Relaxed structures: I4/mmm In(110) on P42/mnm RuO2(101)

7 cells of In(110) on 3 of RuO2(101), with [3-31] along [1-1-1]; the film is strained by −0.7% and −4.9% in the plane and +6.1% along its normal. The learned potential PET-MAD placed the film on the substrate, for up to three pairs of terminations. DFT then relaxed up to 6 Å on each side of the interface, with the rest of the substrate held and the rest of the film rigid, and the same atoms of each slab alone.

The interface (In35O60Ru30), relaxed in r2SCAN+rVV10:
125
Lattice="4.4686 5.4444 0 -8.9371 5.4444 0 0 0 38.4" pbc="T T F"
O -3.527 3.17 7.499
O 0.941 3.17 7.499
O -7.642 5.894 7.495
O -3.173 5.894 7.495
O 1.295 5.895 7.495
O -3.527 8.614 7.499
Ru 0.115 1.676 8.233
Ru -6.814 4.398 8.232
Ru -2.346 4.398 8.232
Ru 2.123 4.398 8.232
Ru -4.353 7.12 8.233
Ru 0.115 7.12 8.233
O -1.333 2.767 8.983
O -5.369 5.49 8.979
O -0.9 5.49 8.979
O 3.568 5.49 8.979
O -5.801 8.211 8.983
O -1.333 8.211 8.983
O 0.865 1.488 9.99
O -3.097 4.212 9.989
O 1.372 4.212 9.989
O -3.604 6.933 9.99
O 0.865 6.933 9.99
O -3.097 9.657 9.989
Ru -2.215 2.61 10.746
Ru -4.488 5.331 10.745
Ru -0.019 5.331 10.745
Ru -6.683 8.054 10.746
Ru -2.215 8.054 10.746
Ru -4.488 10.776 10.745
O -1.373 1.01 11.538
O -5.329 3.731 11.537
O -0.86 3.731 11.537
O -5.842 6.454 11.538
O -1.373 6.454 11.538
O -5.329 9.176 11.537
O -3.104 2.433 12.522
O 1.365 2.433 12.522
O -8.068 5.155 12.522
O -3.599 5.155 12.522
O 0.869 5.155 12.522
O -3.104 7.878 12.522
Ru -4.469 3.554 13.302
Ru 0 3.554 13.302
Ru -6.703 6.276 13.302
Ru -2.234 6.276 13.302
Ru 2.234 6.276 13.302
Ru -4.469 8.998 13.302
O -0.88 1.962 14.08
O -5.826 4.684 14.087
O -1.357 4.683 14.083
O 3.11 4.683 14.087
O -5.349 7.408 14.081
O -0.88 7.407 14.08
O -3.592 3.38 15.07
O 0.878 3.38 15.073
O -7.582 6.102 15.06
O -3.114 6.101 15.058
O 1.356 6.1 15.061
O -3.591 8.825 15.071
Ru 0.001 1.778 15.863
Ru -6.702 4.506 15.863
Ru -2.232 4.506 15.855
Ru 2.239 4.503 15.862
Ru -4.47 7.224 15.861
Ru 0 7.224 15.86
O -1.336 2.945 16.638
O -5.373 5.668 16.636
O -0.904 5.667 16.633
O 3.565 5.665 16.64
O -1.336 8.388 16.646
O -5.795 8.392 16.65
O 0.917 1.55 17.606
O -3.153 4.272 17.588
O 1.316 4.276 17.599
O -3.55 6.988 17.599
O 0.923 6.993 17.601
O -3.159 9.721 17.601
Ru -2.277 2.738 18.399
Ru 2.173 2.736 18.412
Ru -4.416 5.45 18.408
Ru -8.89 5.467 18.421
Ru 0.049 5.46 18.412
Ru -2.293 8.175 18.401
O -1.054 4.02 19.332
O -1.181 1.306 19.364
O -5.526 4.008 19.352
O -5.643 6.744 19.373
O -1.182 6.75 19.358
O -5.531 9.465 19.375
In -4.202 2.622 20.396
In 0.263 2.646 20.426
In -6.948 5.348 20.398
In -2.491 5.345 20.421
In 1.954 5.356 20.413
In -4.214 8.073 20.404
In -4.875 5.15 22.991
In -6.673 8.068 23.112
In -0.87 2.868 23.187
In -1.548 5.671 23.239
In -7.877 5.328 23.251
In 2.48 5.542 23.318
In -3.621 7.863 23.334
In 0.451 7.853 23.368
In 0.384 3.127 25.937
In -2.808 3.904 25.937
In -6 4.682 25.937
In 4.214 5.46 25.937
In 1.022 6.238 25.937
In -2.17 7.015 25.937
In -5.361 7.793 25.937
In -1.533 1.952 28.371
In 2.297 4.285 28.371
In -0.895 5.063 28.371
In -4.087 5.84 28.371
In -7.278 6.618 28.371
In -0.256 8.174 28.371
In -3.448 8.952 28.371
In 0.382 3.122 30.814
In -2.81 3.9 30.814
In -6.002 4.678 30.814
In 4.212 5.455 30.814
In 1.021 6.233 30.814
In -2.171 7.011 30.814
In -5.363 7.789 30.814

The strained slab of I4/mmm In(110) alone (In35), relaxed in r2SCAN+rVV10:
35
Lattice="4.4686 5.4444 0 -8.9371 5.4444 0 0 0 23.04" pbc="T T F"
In 0.167 2.383 6.738
In -3.023 3.16 6.74
In -6.217 3.938 6.739
In 0.808 5.494 6.739
In -2.39 6.271 6.74
In -5.58 7.052 6.741
In -4.938 10.161 6.744
In -1.748 1.217 9.148
In 2.079 3.551 9.147
In -1.109 4.328 9.146
In -4.301 5.102 9.146
In -7.49 5.881 9.148
In -0.474 7.438 9.145
In -3.666 8.215 9.149
In 0.163 2.385 11.516
In -3.029 3.163 11.516
In -6.22 3.941 11.516
In 0.802 5.497 11.516
In -2.39 6.274 11.516
In -5.582 7.052 11.516
In -4.944 10.163 11.516
In -1.754 1.21 13.95
In 2.077 3.544 13.95
In -1.115 4.322 13.95
In -4.307 5.099 13.95
In -7.499 5.877 13.95
In -0.477 7.433 13.95
In -3.669 8.21 13.95
In 0.162 2.381 16.393
In -3.03 3.159 16.393
In -6.222 3.937 16.393
In 0.8 5.492 16.393
In -2.392 6.27 16.393
In -5.584 7.048 16.393
In -4.945 10.159 16.393
